Relaxed crystal structures

CsSnBr3 (Im-3), relaxed in r2SCAN+rVV10:
{"group": "Im-3", "cell": {"a": 11.528}, "sites": [["Cs", "2a", 0, 0, 0], ["Cs", "6b", 0, 0.5, 0.5], ["Sn", "8c", 0.25, 0.25, 0.25], ["Br", "24g", 0, 0.2699, 0.228]]}

RbSnBr3 (Pm-3m), relaxed in r2SCAN+rVV10:
{"group": "Pm-3m", "cell": {"a": 5.755}, "sites": [["Rb", "1a", 0, 0, 0], ["Sn", "1b", 0.5, 0.5, 0.5], ["Br", "3c", 0, 0.5, 0.5]]}

CsSnBr3 (I4/mcm), relaxed in r2SCAN+rVV10:
{"group": "I4/mcm", "cell": {"a": 8.067, "c": 11.693}, "sites": [["Cs", "4b", 0, 0.5, 0.25], ["Sn", "4c", 0, 0, 0], ["Br", "4a", 0, 0, 0.25], ["Br", "8h", 0.2015, 0.7015, 0]]}
